Relaxed structures: RbMg4Sb3

In RbMg4Sb3, every Sb atom was replaced by P, As or Bi. Each began in the structure of RbMg4Sb3, and the atoms and the lattice relaxed within its symmetry.

RbMg4P3 (P4/mmm), relaxed in PBEsol (VASP):
{"group": "P4/mmm", "cell": {"a": 4.335, "c": 10.174}, "sites": [["Mg", "4i", 0, 0.5, 0.3403], ["P", "1b", 0, 0, 0.5], ["P", "2h", 0.5, 0.5, 0.2142], ["Rb", "1a", 0, 0, 0]]}

RbMg4Bi3 (P4/mmm), relaxed in PBEsol (VASP) (doubtful: two programs disagree under PBEsol):
{"group": "P4/mmm", "cell": {"a": 4.774, "c": 11.254}, "sites": [["Bi", "1b", 0, 0, 0.5], ["Bi", "2h", 0.5, 0.5, 0.1876], ["Mg", "4i", 0, 0.5, 0.334], ["Rb", "1a", 0, 0, 0]]}

RbMg4As3 (P4/mmm), held on the lattice of RbMg4Sb3, relaxed in r2SCAN (VASP):
{"group": "P4/mmm", "cell": {"a": 4.715, "c": 11.293}, "sites": [["As", "1b", 0, 0, 0.5], ["As", "2h", 0.5, 0.5, 0.2405], ["Mg", "4i", 0, 0.5, 0.351], ["Rb", "1a", 0, 0, 0]]}
